Relaxed point defects in CsAuSiSe3 (C2/m)

Each is one defect in a periodic cell, named by the atoms that it adds and removes. Nearby atoms may have rearranged, and its site needn't be the most stable one. Unless it was free, the lattice is the bulk crystal's, which may come from another functional.

Se in place of one Cs atom (Au8Cs7Se25Si8, charge -1), loosely relaxed in r2SCAN+rVV10:
48
Lattice="2.8024 7.5202 -7.4496 2.8024 -7.5202 -7.4496 -10.5918 0 -7.4334" pbc="T T T"
Si -0.995 -0.052 -17.791
Se -1.982 -2.006 -17.254
Se -5.373 4.16 -17.252
Se -5.514 -3.455 -17.155
Se 1.253 -0.078 -17.194
Se -1.981 1.88 -17.183
Se -6.324 0.734 -16.796
Au -1.142 -1.942 -14.98
Au -7.788 -5.544 -14.863
Au -1.103 1.819 -14.928
Au -6.655 1.192 -14.458
Cs -3.935 3.591 -13.344
Cs -3.785 -3.761 -13.135
Se -6.848 -1.763 -12.789
Se -6.928 5.631 -12.766
Se -0.286 -1.995 -12.715
Cs 3.091 -0.004 -12.72
Se -0.231 1.876 -12.663
Se -6.951 -5.631 -12.591
Se -3.496 -0.021 -12.634
Si -7.889 -3.634 -12.102
Si -1.251 -0.056 -12.078
Se -7.108 1.737 -12.146
Si -8.006 3.8 -11.982
Si 3.029 3.896 -10.398
Si 2.865 -3.72 -10.326
Si -3.716 -0.02 -10.322
Se -4.759 -1.951 -9.767
Se -1.473 -0.069 -9.755
Se 1.748 5.631 -9.77
Se 2.032 -5.74 -9.719
Se 1.635 -1.939 -9.736
Se -4.66 1.927 -9.659
Se 2.185 1.864 -9.712
Cs -1.334 3.71 -9.466
Cs -1.283 -3.891 -9.285
Cs -7.838 0.191 -8.928
Au 2.794 -1.772 -7.59
Au -3.942 -1.931 -7.49
Au 2.704 5.556 -7.545
Au -3.805 1.85 -7.404
Cs 0.23 0.038 -5.563
Se 0.459 -3.669 -5.254
Se -3.076 -1.986 -5.236
Se -6.3 -0.048 -5.215
Se 0.361 3.789 -5.202
Se -3.036 1.887 -5.113
Si -4.071 -0.055 -4.6

Se in place of one Cs atom (Au8Cs7Se25Si8, charge -3), loosely relaxed in r2SCAN+rVV10:
48
Lattice="2.8024 7.5202 -7.4496 2.8024 -7.5202 -7.4496 -10.5918 0 -7.4334" pbc="T T T"
Si -0.916 -0.004 -17.896
Se -1.868 -1.97 -17.36
Se 1.32 -0.001 -17.256
Se -1.85 1.966 -17.344
Se -5.484 -3.638 -17.214
Se -5.503 3.673 -17.199
Se -4.787 0.016 -15.872
Au -6.702 -1.41 -15.076
Au -6.729 1.416 -15.109
Au -1.204 -1.85 -15.027
Au -1.177 1.852 -15.013
Cs -4.096 -3.5 -13.603
Cs -4.1 3.476 -13.6
Se -6.916 -5.605 -12.732
Se -0.504 -1.918 -12.702
Se -0.496 1.929 -12.684
Se -6.924 5.62 -12.75
Se -7.266 -1.789 -12.582
Se -3.772 -0.007 -12.552
Se -7.278 1.804 -12.604
Si -8.098 -3.775 -12.065
Si -1.503 0.005 -12.077
Si -8.104 3.787 -12.079
Cs 3.73 -0.009 -11.29
Si 2.835 -3.722 -10.206
Si -3.847 -0.012 -10.242
Si 2.821 3.726 -10.222
Se 1.977 5.795 -9.852
Se 1.999 -5.796 -9.842
Se -1.584 -0.003 -9.738
Se -4.839 -1.965 -9.648
Se -4.841 1.94 -9.649
Cs -1.334 -3.843 -9.524
Cs -8.007 0.01 -9.467
Cs -1.336 3.858 -9.461
Se 1.723 2.093 -9.187
Se 1.739 -2.112 -9.14
Au 2.754 -5.709 -7.532
Au 2.747 5.714 -7.549
Au -3.896 -1.974 -7.427
Au -3.897 1.962 -7.428
Cs 0.297 -0.002 -6.176
Se -6.197 -0.008 -5.312
Se -2.92 -1.918 -5.22
Se -2.927 1.924 -5.218
Se 0.235 -4.058 -5.1
Se 0.227 4.056 -5.092
Si -3.979 -0.001 -4.656

Se in place of one Cs atom (Au8Cs7Se25Si8, charge -2, atomic moments summing to 0.7 μB), loosely relaxed in r2SCAN+rVV10:
48
Lattice="2.8024 7.5202 -7.4496 2.8024 -7.5202 -7.4496 -10.5918 0 -7.4334" pbc="T T T"
Si -0.95 -0.002 -17.862
Se -1.919 -1.957 -17.305
Se -1.905 1.957 -17.289
Se -5.447 -3.704 -17.237
Se 1.29 -0.002 -17.248
Se -5.465 3.725 -17.245
Se -4.795 0.039 -15.695
Au -6.708 -1.419 -15.245
Au -6.75 1.461 -15.243
Au -1.193 -1.87 -14.987
Au -1.167 1.879 -14.974
Cs -4.043 -3.619 -13.415
Cs -4.048 3.595 -13.4
Se -6.981 -5.668 -12.733
Se -0.43 -1.924 -12.678
Se -7.213 -1.816 -12.679
Se -7.243 1.831 -12.685
Se -0.421 1.94 -12.661
Se -6.984 5.677 -12.741
Se -3.674 -0.01 -12.559
Si -8.093 -3.781 -12.122
Si -1.412 0.007 -12.061
Si -8.101 3.796 -12.117
Cs 3.451 -0.006 -11.469
Si -3.805 -0.01 -10.251
Si 2.86 3.793 -10.252
Si 2.874 -3.81 -10.217
Se 2.009 -5.861 -9.877
Se 1.994 5.839 -9.88
Se -4.803 -1.966 -9.699
Se -1.547 0.002 -9.726
Se -4.806 1.944 -9.699
Cs -1.333 -3.855 -9.48
Cs -7.955 0.003 -9.529
Cs -1.333 3.879 -9.427
Se 1.768 2.162 -9.165
Se 1.79 -2.219 -9.065
Au 2.732 -5.818 -7.551
Au 2.732 5.799 -7.561
Au -3.917 -1.963 -7.452
Au -3.916 1.957 -7.454
Cs 0.239 0.002 -6.034
Se -6.265 -0.006 -5.282
Se -2.997 -1.923 -5.222
Se -3.001 1.935 -5.222
Se 0.227 -3.985 -5.128
Se 0.214 3.992 -5.095
Si -4.038 0.003 -4.653

Se in place of one Si atom (Au8Cs8Se25Si7, charge +2), loosely relaxed in r2SCAN+rVV10:
48
Lattice="2.8024 7.5202 -7.4496 2.8024 -7.5202 -7.4496 -10.5918 0 -7.4334" pbc="T T T"
Se -1.073 0.113 -17.763
Se -1.924 -2.042 -17.27
Se -5.307 -3.818 -17.154
Se 1.261 0.112 -17.126
Se -5.46 3.723 -17.069
Cs -5.174 0.01 -16.759
Au -1.099 2.581 -15.057
Au -1.111 -1.92 -15.019
Au -7.75 -5.683 -14.767
Au -7.675 -1.929 -14.785
Cs -3.9 -3.839 -13.545
Cs -3.951 3.657 -13.114
Cs 2.935 -0.003 -13.013
Se -0.232 -1.942 -12.781
Se -0.39 1.968 -12.798
Se -3.58 -0.182 -12.67
Se -7.003 1.753 -12.638
Se -6.985 5.669 -12.627
Se -6.913 -5.777 -12.489
Se -6.885 -1.89 -12.493
Si -1.296 -0.027 -12.236
Si -7.951 3.711 -12.037
Si -7.913 -3.822 -11.92
Si -3.652 -0.117 -10.39
Si 2.914 3.732 -10.309
Si 3.027 -3.78 -10.245
Se -4.497 -4.237 -9.854
Se -1.447 -0.053 -9.883
Se 1.92 1.778 -9.756
Se 1.895 5.676 -9.717
Se 2.027 -5.726 -9.62
Se 2.116 -1.804 -9.641
Se -4.903 1.576 -9.594
Se -4.954 -1.863 -9.436
Cs -8.198 -0.069 -9.382
Cs -0.895 -3.656 -9.159
Cs -1.154 3.671 -9.106
Au 2.745 1.844 -7.475
Au -3.9 1.543 -7.388
Au 2.726 5.586 -7.446
Au -3.938 -1.876 -7.24
Cs 0.205 -0.072 -5.604
Se 0.461 -3.792 -5.16
Se -6.131 0.06 -5.227
Se -2.91 1.916 -5.198
Se 0.389 3.729 -5.111
Se -3.014 -1.994 -5.013
Si -3.901 0.02 -4.545

Se in place of one Si atom (Au8Cs8Se25Si7, charge +1, atomic moments summing to 0.7 μB), relaxed in r2SCAN+rVV10:
48
Lattice="2.8024 7.5202 -7.4496 2.8024 -7.5202 -7.4496 -10.5918 0 -7.4334" pbc="T T T"
Se -1.057 0.183 -17.603
Se -5.301 -3.759 -17.164
Se -2.117 -1.933 -17.175
Se -5.451 3.749 -17.102
Se 1.682 0.012 -17.043
Cs -5.194 0.068 -16.766
Au -1.176 -1.91 -14.971
Au -1.108 2.406 -14.987
Au -7.753 -5.658 -14.82
Au -7.717 -1.905 -14.826
Cs -3.882 -3.857 -13.437
Cs 2.895 0.029 -13.089
Cs -3.904 3.726 -13.024
Se -0.229 -1.944 -12.749
Se -3.571 -0.173 -12.659
Se -0.398 1.965 -12.696
Se -6.979 1.799 -12.642
Se -6.968 5.712 -12.636
Se -6.953 -5.746 -12.535
Se -6.921 -1.862 -12.539
Si -1.303 -0.043 -12.167
Si -7.946 -3.795 -11.961
Si -7.934 3.757 -12.044
Si -3.714 -0.16 -10.361
Si 3.042 -3.743 -10.278
Si 2.918 3.749 -10.315
Se -4.591 -4.759 -9.832
Se -1.496 -0.086 -9.828
Se 2.071 -5.696 -9.683
Se 2.071 -1.795 -9.678
Se 1.897 1.814 -9.74
Se 1.936 5.705 -9.733
Se -4.852 1.657 -9.647
Se -4.899 -2.009 -9.545
Cs -0.987 -3.744 -9.358
Cs -8.096 -0.045 -9.367
Cs -1.218 3.741 -9.211
Au 2.746 1.875 -7.47
Au 2.755 5.64 -7.458
Au -3.893 1.635 -7.424
Au -3.917 -1.984 -7.334
Cs 0.175 -0.041 -5.636
Se 0.424 -3.768 -5.172
Se -2.935 1.895 -5.216
Se -3.003 -1.994 -5.104
Se 0.414 3.765 -5.144
Se -6.14 0.051 -5.027
Si -3.865 -0.009 -4.427

Se in place of one Au atom (Au7Cs8Se25Si8, charge +1), loosely relaxed in r2SCAN+rVV10:
48
Lattice="2.8024 7.5202 -7.4496 2.8024 -7.5202 -7.4496 -10.5918 0 -7.4334" pbc="T T T"
Si -0.911 -0.011 -17.78
Se -1.937 1.936 -17.264
Se -5.336 3.662 -17.26
Se -1.892 -1.956 -17.186
Se 1.318 0.004 -17.153
Se -5.27 -3.703 -17.074
Cs -5.021 0.009 -16.589
Au -1.152 1.886 -14.961
Au -1.094 -1.916 -14.905
Au -7.742 -1.837 -14.856
Au -7.741 1.906 -14.848
Au -7.756 5.584 -14.823
Se -7.265 -5.598 -13.146
Cs -3.749 -3.766 -13.093
Cs -3.739 3.767 -13.022
Cs 2.781 -0.239 -12.913
Se -0.27 1.916 -12.702
Se -0.341 -1.993 -12.607
Se -6.902 -1.771 -12.6
Se -3.521 0.013 -12.606
Se -6.887 1.831 -12.579
Se -6.941 5.73 -12.558
Si -8.028 -3.639 -12.102
Si -1.277 -0.007 -12.062
Si -7.863 3.761 -11.957
Si -3.717 0.002 -10.284
Si 2.974 3.747 -10.261
Si 3.103 -3.678 -10.222
Se -4.686 -1.959 -9.708
Se 1.958 -1.843 -9.666
Se -1.469 0.016 -9.74
Se 2.001 1.798 -9.688
Se -4.696 1.939 -9.651
Se 2.01 5.689 -9.651
Se 2.247 -5.748 -9.626
Cs -1.288 -3.752 -9.368
Cs -1.203 3.769 -9.341
Cs -7.815 -0.042 -9.169
Se 1.639 -5.289 -7.417
Au -3.869 -1.901 -7.429
Au -3.814 1.893 -7.397
Cs 0.05 -0.004 -5.891
Se -3.049 -1.948 -5.151
Se -6.26 0.001 -5.194
Se 0.302 -3.633 -5.138
Se -3.005 1.944 -5.111
Se 0.466 3.632 -5.056
Si -4.027 0.002 -4.566

Se in place of one Au atom (Au7Cs8Se25Si8, charge -1), relaxed in r2SCAN+rVV10:
48
Lattice="2.8024 7.5202 -7.4496 2.8024 -7.5202 -7.4496 -10.5918 0 -7.4334" pbc="T T T"
Si -0.918 -0.001 -17.739
Se -5.367 -3.719 -17.22
Se 1.33 0.002 -17.198
Se -1.921 -1.942 -17.148
Se -1.889 1.942 -17.115
Se -5.457 3.893 -17.06
Cs -5.178 -0.005 -16.612
Au -7.783 -2.988 -14.875
Au -1.091 -1.906 -14.873
Au -1.018 1.886 -14.863
Au -7.786 5.718 -14.881
Cs -3.929 -3.809 -13.126
Cs -3.776 3.741 -13.109
Cs 3.018 0.093 -13.013
Se -7.024 -1.809 -12.726
Se -0.218 -1.944 -12.614
Se -3.474 -0.044 -12.642
Se -6.937 1.859 -12.629
Se -0.249 1.938 -12.569
Se -6.859 5.749 -12.644
Se -7.004 -5.701 -12.342
Si -7.912 3.829 -12.067
Si -7.941 -3.707 -11.958
Si -1.24 -0.02 -12.025
Si 2.959 -3.701 -10.358
Si -3.762 -0.024 -10.33
Si 2.925 3.827 -10.259
Se 2.015 -5.696 -9.974
Se -4.743 1.936 -9.781
Se -4.788 -1.946 -9.737
Se -1.529 -0.034 -9.713
Se 1.941 1.859 -9.703
Se 1.873 5.748 -9.683
Se 2.047 -1.804 -9.587
Cs -1.075 -3.782 -9.258
Cs -8.002 0.103 -9.301
Cs -1.216 3.758 -9.247
Au -3.908 -1.908 -7.481
Au -3.952 1.882 -7.495
Se 2.8 -5.557 -7.442
Au 2.793 1.945 -7.447
Cs 0.197 -0.016 -5.696
Se 0.468 3.891 -5.258
Se -3.059 -1.941 -5.212
Se -6.304 -0.009 -5.161
Se -3.082 1.943 -5.242
Se 0.386 -3.729 -5.104
Si -4.056 0.001 -4.619

Cs in place of one Se atom (Au8Cs9Se23Si8, charge +1), relaxed in r2SCAN+rVV10:
48
Lattice="2.8024 7.5202 -7.4496 2.8024 -7.5202 -7.4496 -10.5918 0 -7.4334" pbc="T T T"
Se -5.439 3.193 -17.921
Si -0.764 -0.016 -17.679
Se -5.379 -3.887 -17.157
Se -1.81 -1.94 -17.143
Se 1.458 0.046 -17.072
Se -1.794 1.934 -17.138
Cs -4.876 -0.16 -16.112
Au -1.039 -1.809 -14.853
Au -7.62 5.413 -14.871
Au -1.073 1.915 -14.831
Cs 2.849 0.011 -13.152
Cs -3.707 3.732 -12.921
Cs -3.528 -3.63 -12.832
Si -8.414 -3.654 -12.748
Se -7.181 -1.755 -12.701
Se -6.927 1.716 -12.72
Cs -6.332 -6.383 -12.584
Se -0.243 -1.876 -12.572
Se -6.902 5.484 -12.566
Se -3.521 0.022 -12.515
Se -0.327 1.991 -12.542
Si -7.959 3.583 -12.013
Si -1.279 0.034 -11.947
Si 2.876 3.584 -10.522
Si 2.971 -3.844 -10.327
Si -3.753 -0.008 -10.191
Se 2.034 -1.827 -9.906
Se 1.844 1.716 -9.789
Se 2.199 5.583 -9.705
Se 2.026 -5.761 -9.607
Se -4.717 -1.976 -9.636
Se -1.51 0.019 -9.635
Se -4.763 1.924 -9.613
Cs -7.921 -0.135 -9.466
Cs -1.135 3.802 -9.179
Cs -1.11 -3.708 -9.128
Au 2.715 -1.674 -7.6
Au 2.794 1.792 -7.56
Au -3.865 -1.881 -7.364
Au -3.858 1.913 -7.365
Au 2.375 -4.816 -7.322
Cs 0.038 0.04 -5.723
Se -0.149 -3.635 -5.346
Se 0.422 3.651 -5.196
Se -3.002 -1.892 -5.098
Se -6.103 -0.027 -5.106
Se -2.975 2.039 -5.107
Si -3.886 0.073 -4.49

Cs in place of one Se atom (Au8Cs9Se23Si8, charge +3), relaxed in r2SCAN+rVV10:
48
Lattice="2.8024 7.5202 -7.4496 2.8024 -7.5202 -7.4496 -10.5918 0 -7.4334" pbc="T T T"
Si -0.824 -0.09 -17.771
Se -5.375 3.554 -17.62
Se -1.871 1.866 -17.28
Se -1.815 -2.029 -17.204
Se 1.392 -0.034 -17.119
Se -5.267 -3.873 -17.033
Cs -4.757 -0.147 -16.171
Au -1.115 1.834 -14.973
Au -1.025 -1.93 -14.919
Au -7.727 -1.663 -14.926
Au -7.693 5.349 -14.85
Cs 2.752 -0.321 -13.359
Cs -3.464 -3.74 -12.95
Cs -3.721 3.691 -13.012
Cs -6.508 -6.307 -12.851
Se -6.959 1.733 -12.752
Se -6.71 -1.712 -12.718
Se -0.248 1.897 -12.72
Se -0.273 -2.002 -12.617
Se -3.496 -0.008 -12.585
Se -7.013 5.478 -12.541
Si -8.304 -3.132 -12.264
Si -1.241 -0.034 -12.075
Si -8 3.553 -11.909
Si -3.702 -0.044 -10.257
Si 2.892 3.671 -10.335
Si 3.054 -3.816 -10.02
Se 2.009 1.686 -9.913
Se -1.446 -0.033 -9.763
Se -4.661 -2.011 -9.67
Se 2.002 -1.841 -9.725
Se 2.058 5.634 -9.662
Se -4.683 1.886 -9.629
Cs -1.281 -3.789 -9.371
Cs -7.837 -0.098 -9.443
Cs -1.223 3.708 -9.387
Se 2.148 -5.62 -8.889
Au 2.853 1.908 -7.621
Au -3.804 -1.946 -7.402
Au -3.78 1.833 -7.378
Au 1.608 -4.386 -6.868
Cs -0.145 0.214 -6.383
Se 0.025 -3.201 -5.29
Se -6.131 -0.106 -5.194
Se -2.99 -2.004 -5.123
Se -2.968 1.937 -5.082
Se 0.326 3.423 -4.858
Si -3.915 -0.022 -4.521

Cs in place of one Se atom (Au8Cs9Se23Si8, charge -1), relaxed in r2SCAN+rVV10:
48
Lattice="2.8024 7.5202 -7.4496 2.8024 -7.5202 -7.4496 -10.5918 0 -7.4334" pbc="T T T"
Si -0.854 0.012 -17.571
Se -5.421 -3.507 -17.216
Se -1.979 1.897 -17.06
Se -1.832 -1.945 -17.029
Se 1.4 0.135 -17.02
Cs -5.246 0.139 -16.759
Se -5.518 3.712 -16.524
Au -7.668 -2.457 -14.917
Au -1.199 1.899 -14.768
Au -7.794 1.991 -14.848
Au -7.786 5.917 -14.813
Au -1.075 -1.81 -14.732
Cs -3.913 3.854 -13.252
Se -6.548 -3.234 -12.935
Cs 2.749 0.061 -12.886
Si -8.202 -4.97 -12.584
Se -6.906 2.062 -12.602
Se -3.61 0.007 -12.45
Se -0.421 2.054 -12.483
Se -6.919 5.96 -12.546
Se -0.279 -1.803 -12.443
Cs -3.267 -3.705 -12.283
Si -7.929 3.995 -12.052
Si -1.367 0.096 -11.886
Cs -8.035 -0.874 -10.874
Si 2.93 -3.715 -10.397
Si -3.856 0.026 -10.13
Si 3.078 3.798 -10.084
Se 2.19 -5.788 -10.003
Se 1.876 -1.862 -9.62
Se -1.61 0.093 -9.57
Se -4.952 1.918 -9.58
Se 1.86 1.887 -9.647
Se 1.936 5.742 -9.615
Se -4.812 -1.921 -9.486
Cs -1.19 3.878 -9.191
Cs -0.993 -3.785 -8.576
Cs -8.152 1.162 -7.575
Au 2.057 -5.398 -7.449
Au -3.874 -1.807 -7.255
Au -4.006 1.926 -7.346
Cs 0.01 0.171 -6.107
Se 0.444 3.957 -5.273
Se -2.967 2.019 -5.156
Se -2.914 -1.836 -5.033
Se -6.171 -0.009 -4.977
Se 0.408 -3.598 -4.944
Si -3.923 0.094 -4.437

Cs in place of one Se atom (Au8Cs9Se23Si8, charge -3), loosely relaxed in r2SCAN+rVV10:
48
Lattice="2.8024 7.5202 -7.4496 2.8024 -7.5202 -7.4496 -10.5918 0 -7.4334" pbc="T T T"
Si -1.497 0.069 -18.103
Se 0.866 0.111 -17.659
Se -2.121 2.037 -16.976
Se -5.508 -4.038 -16.912
Se -2.064 -1.908 -16.916
Cs -5.144 0.071 -16.448
Se -5.529 3.727 -16.445
Au -7.765 -1.863 -14.82
Au -0.957 -1.876 -14.802
Au -1.054 2.083 -14.826
Au -7.833 5.522 -14.479
Cs -6.101 -6.599 -13.678
Cs -3.814 3.836 -13.175
Cs -3.483 -3.758 -12.97
Cs 3.023 0.16 -12.848
Se -3.308 -0.016 -12.699
Se -6.881 -2.177 -12.606
Se -0.021 -1.87 -12.56
Se -0.11 2.001 -12.581
Si -8.169 -4.227 -12.467
Se -6.964 1.651 -12.461
Se -6.946 5.489 -12.208
Si -1.083 0.051 -12.034
Si -7.978 3.539 -11.759
Si -3.594 0.011 -10.379
Si 2.86 -3.889 -10.19
Se -4.471 -2.009 -9.856
Se -4.579 1.989 -9.896
Si 3.026 3.818 -9.87
Se 1.81 -5.784 -9.7
Se 2.068 -1.811 -9.7
Se -1.381 0.065 -9.729
Cs -7.72 -0.378 -9.616
Se 1.847 1.869 -9.51
Cs -1.265 3.948 -9.524
Cs -1.144 -3.797 -9.352
Se 1.887 5.733 -9.286
Au -3.658 -2.065 -7.555
Au -3.687 2.06 -7.637
Au 2.002 -4.695 -7.323
Au 2.686 1.688 -7.258
Se -5.839 -0.03 -6.42
Cs 0.119 -0.041 -5.459
Se -2.923 1.97 -5.336
Se -2.949 -1.901 -5.224
Se 0.442 3.653 -5.05
Si -4.138 0.042 -4.984
Se 0.189 -3.547 -4.72

Cs in place of one Se atom (Au8Cs9Se23Si8, charge +2, atomic moments summing to 0.7 μB), relaxed in r2SCAN+rVV10:
48
Lattice="2.8024 7.5202 -7.4496 2.8024 -7.5202 -7.4496 -10.5918 0 -7.4334" pbc="T T T"
Se -5.416 3.351 -17.842
Si -0.792 -0.057 -17.711
Se -1.796 -1.996 -17.167
Se -1.839 1.891 -17.19
Se -5.367 -3.922 -17.1
Se 1.426 0.011 -17.074
Cs -4.831 -0.178 -16.159
Au -1.031 -1.846 -14.875
Au -1.094 1.869 -14.885
Au -7.62 5.387 -14.84
Cs 2.813 -0.089 -13.228
Cs -3.704 3.708 -12.953
Cs -3.501 -3.654 -12.88
Cs -6.396 -6.349 -12.719
Se -7.076 -1.62 -12.718
Se -6.897 1.75 -12.727
Si -8.402 -3.421 -12.593
Se -0.245 -1.914 -12.59
Se -0.3 1.957 -12.608
Se -3.512 0.007 -12.522
Se -6.93 5.49 -12.527
Si -1.265 0.011 -11.982
Si -7.967 3.578 -11.959
Si 2.874 3.607 -10.473
Si 2.978 -3.869 -10.242
Si -3.725 -0.024 -10.196
Se 2.011 -1.853 -9.874
Se 1.908 1.693 -9.817
Se -1.475 0.01 -9.668
Se 2.161 5.594 -9.664
Se -4.676 -2 -9.63
Se -4.737 1.898 -9.59
Se 2.002 -5.738 -9.413
Cs -7.886 -0.156 -9.429
Cs -1.19 -3.737 -9.218
Cs -1.159 3.754 -9.215
Au 2.735 -1.654 -7.591
Au 2.841 1.849 -7.574
Au -3.821 -1.927 -7.359
Au -3.812 1.869 -7.35
Au 2.185 -4.573 -7.217
Cs -0.032 0.103 -6.007
Se -0.141 -3.483 -5.322
Se -3.026 -1.97 -5.071
Se -6.098 -0.054 -5.138
Se -2.95 1.993 -5.08
Se 0.405 3.58 -5.106
Si -3.889 0.043 -4.479

Cs in place of one Se atom (Au8Cs9Se23Si8, charge -2, atomic moments summing to 0.5 μB), relaxed in r2SCAN+rVV10:
48
Lattice="2.8024 7.5202 -7.4496 2.8024 -7.5202 -7.4496 -10.5918 0 -7.4334" pbc="T T T"
Si -1.353 -0.147 -18.034
Se 0.982 0.069 -17.597
Se -2.098 1.894 -17.066
Se -5.434 3.484 -17.107
Se -5.458 -4.006 -16.942
Se -1.996 -2.057 -16.836
Cs -5.012 -0.102 -16.174
Au -1.122 2.009 -14.875
Au -0.907 -1.959 -14.723
Au -7.666 5.538 -14.521
Cs -3.774 3.869 -13.21
Cs -6.106 -6.413 -13.05
Cs -3.425 -3.694 -12.963
Cs 2.972 0.132 -12.888
Se -3.344 -0.026 -12.69
Se -7.027 -1.98 -12.562
Se -0.191 1.992 -12.626
Si -8.341 -3.897 -12.528
Se -0.024 -1.873 -12.475
Se -6.943 1.682 -12.519
Se -6.882 5.5 -12.221
Si -1.123 0.039 -12.012
Si -7.949 3.564 -11.791
Si -3.649 -0.001 -10.369
Si 2.911 -3.867 -10.196
Si 2.97 3.728 -10.061
Se -4.551 -2.019 -9.871
Se -4.607 1.98 -9.881
Se 2.068 -1.809 -9.722
Se -1.435 0.062 -9.714
Se 1.879 -5.768 -9.63
Se 1.792 1.836 -9.555
Cs -1.242 3.939 -9.516
Cs -7.764 -0.313 -9.428
Cs -1.164 -3.811 -9.308
Se 2.063 5.699 -9.33
Au -3.728 -2.034 -7.583
Au -3.696 2.068 -7.62
Au 2.76 -1.807 -7.405
Au 2.138 -4.742 -7.299
Au 2.708 1.743 -7.322
Se -5.902 0.095 -6.371
Cs 0.078 0.001 -5.468
Se -3.02 -1.877 -5.266
Se -2.928 1.999 -5.308
Se 0.458 3.671 -5.057
Si -4.157 0.084 -4.968
Se -0.027 -3.559 -4.911

Si in place of one Se atom (Au8Cs8Se23Si9, charge -2), loosely relaxed in r2SCAN+rVV10:
48
Lattice="2.8024 7.5202 -7.4496 2.8024 -7.5202 -7.4496 -10.5918 0 -7.4334" pbc="T T T"
Si -1.012 0.186 -17.86
Se -1.965 -1.801 -17.29
Se 1.226 0.118 -17.226
Se -2.003 2.096 -17.168
Se -5.393 -3.834 -17.111
Se -5.34 3.723 -17.059
Cs -5.14 0.002 -16.732
Au -1.141 -1.77 -15.012
Au -1.065 2.013 -14.932
Au -7.78 -1.873 -14.828
Au -7.615 -5.787 -14.681
Cs -3.949 -3.652 -13.296
Cs -3.993 3.861 -13.22
Cs 2.944 -0.005 -12.956
Se -0.323 -1.879 -12.729
Se -3.519 0.099 -12.658
Se -0.245 2.007 -12.638
Si -6.729 -6.122 -12.53
Se -7.021 -1.896 -12.531
Se -7.014 1.638 -12.536
Se -7.108 5.739 -12.537
Si -7.75 -4.143 -12.054
Si -1.272 0.077 -12.1
Si -7.961 3.668 -11.999
Si -3.735 0.083 -10.339
Si 3.072 3.72 -10.278
Si 2.95 -3.852 -10.246
Se -4.711 -1.87 -9.765
Se -1.488 0.06 -9.779
Se 2.019 -1.852 -9.703
Se 1.973 1.811 -9.667
Se -4.713 2.029 -9.726
Se 2.017 5.664 -9.725
Se 1.944 -5.733 -9.596
Cs -1.179 -3.714 -9.412
Cs -1.172 3.838 -9.331
Cs -7.909 -0.036 -9.206
Au -3.922 -1.878 -7.474
Au -3.846 1.952 -7.465
Au 2.769 1.725 -7.383
Au 2.759 5.705 -7.416
Cs 0.156 -0.131 -5.435
Se -6.326 0.255 -5.257
Se -3.152 -1.952 -5.18
Se -2.938 1.939 -5.224
Se 0.497 -3.881 -5.109
Se 0.37 3.647 -5.122
Si -4.075 0.058 -4.64

Si in place of one Se atom (Au8Cs8Se23Si9, charge -1, atomic moments summing to 0.4 μB), relaxed in r2SCAN+rVV10:
48
Lattice="2.8024 7.5202 -7.4496 2.8024 -7.5202 -7.4496 -10.5918 0 -7.4334" pbc="T T T"
Si -0.99 0.112 -17.821
Se -1.951 -1.86 -17.244
Se 1.25 0.093 -17.221
Se -1.977 2.043 -17.18
Se -5.407 -3.822 -17.113
Se -5.352 3.732 -17.072
Cs -5.119 -0.009 -16.679
Au -1.12 -1.816 -14.97
Au -1.069 2.003 -14.935
Au -7.778 -1.878 -14.826
Au -7.638 -5.748 -14.742
Cs -3.885 -3.683 -13.212
Cs -3.907 3.822 -13.179
Cs 2.932 -0.04 -13.005
Se -0.301 -1.884 -12.69
Se -3.504 0.084 -12.672
Se -0.238 2.009 -12.654
Si -6.832 -6.001 -12.56
Se -7 1.724 -12.558
Se -7.041 5.675 -12.556
Se -6.995 -1.824 -12.537
Si -1.262 0.077 -12.096
Si -7.788 -3.951 -12.021
Si -7.983 3.688 -11.986
Si -3.733 0.067 -10.352
Si 3.044 3.711 -10.28
Si 2.933 -3.848 -10.249
Se -4.7 -1.893 -9.772
Se -1.492 0.074 -9.779
Se -4.73 2.006 -9.753
Se 1.935 -5.755 -9.655
Se 2.001 -1.859 -9.684
Se 1.981 1.788 -9.685
Se 2.011 5.656 -9.719
Cs -1.176 -3.708 -9.358
Cs -1.179 3.822 -9.334
Cs -7.906 -0.04 -9.224
Au -3.91 -1.862 -7.485
Au -3.887 1.956 -7.485
Au 2.769 1.778 -7.399
Au 2.781 5.627 -7.42
Cs 0.127 -0.086 -5.469
Se -3.134 -1.913 -5.191
Se -6.327 0.129 -5.233
Se -3.031 1.98 -5.224
Se 0.49 -3.877 -5.12
Se 0.368 3.687 -5.125
Si -4.086 0.067 -4.634

Au in place of one Se atom (Au9Cs8Se23Si8, charge +1), relaxed in r2SCAN+rVV10:
48
Lattice="2.8024 7.5202 -7.4496 2.8024 -7.5202 -7.4496 -10.5918 0 -7.4334" pbc="T T T"
Si -0.877 -0.138 -18.023
Se -1.705 1.955 -17.578
Se -2.011 -1.939 -17.342
Se 1.297 -0.075 -17.303
Se -5.467 3.679 -17.192
Se -5.258 -3.73 -17.026
Cs -5.12 0.008 -16.459
Au -1.325 1.927 -15.168
Au -1.116 -1.829 -15.096
Au -7.763 -1.836 -14.757
Au -7.624 -5.173 -14.098
Cs -3.702 -3.714 -13.39
Cs -3.907 3.774 -13.173
Cs 2.824 -0.046 -13.017
Se -0.465 1.959 -12.907
Se -0.319 -1.922 -12.812
Se -3.632 -0.037 -12.72
Se -6.993 1.921 -12.631
Se -7.165 5.798 -12.561
Se -6.954 -1.806 -12.493
Si -1.374 -0.01 -12.236
Si -8.002 -3.759 -12.091
Si -8.017 3.8 -11.909
Au -6.373 -5.499 -11.811
Si -3.758 -0.063 -10.388
Si 2.883 3.738 -10.314
Si 3.053 -3.765 -9.969
Se -1.497 -0.01 -9.919
Se -4.698 -2.03 -9.781
Se 1.862 1.817 -9.728
Se -4.735 1.869 -9.739
Se 1.955 5.708 -9.724
Se 2.027 -1.793 -9.605
Cs -1.124 -3.765 -9.39
Cs -1.263 3.738 -9.427
Cs -7.915 -0.038 -9.221
Se 2.163 -5.607 -8.966
Au -3.828 -1.995 -7.529
Au -3.8 1.821 -7.507
Au 2.679 1.983 -7.442
Au 2.696 5.597 -7.423
Cs 0.127 -0.046 -5.674
Se -6.223 -0.079 -5.416
Se -3.004 -2.001 -5.253
Se 0.328 -3.787 -5.185
Se -3.003 1.915 -5.213
Se 0.304 3.582 -4.836
Si -3.989 -0.046 -4.718
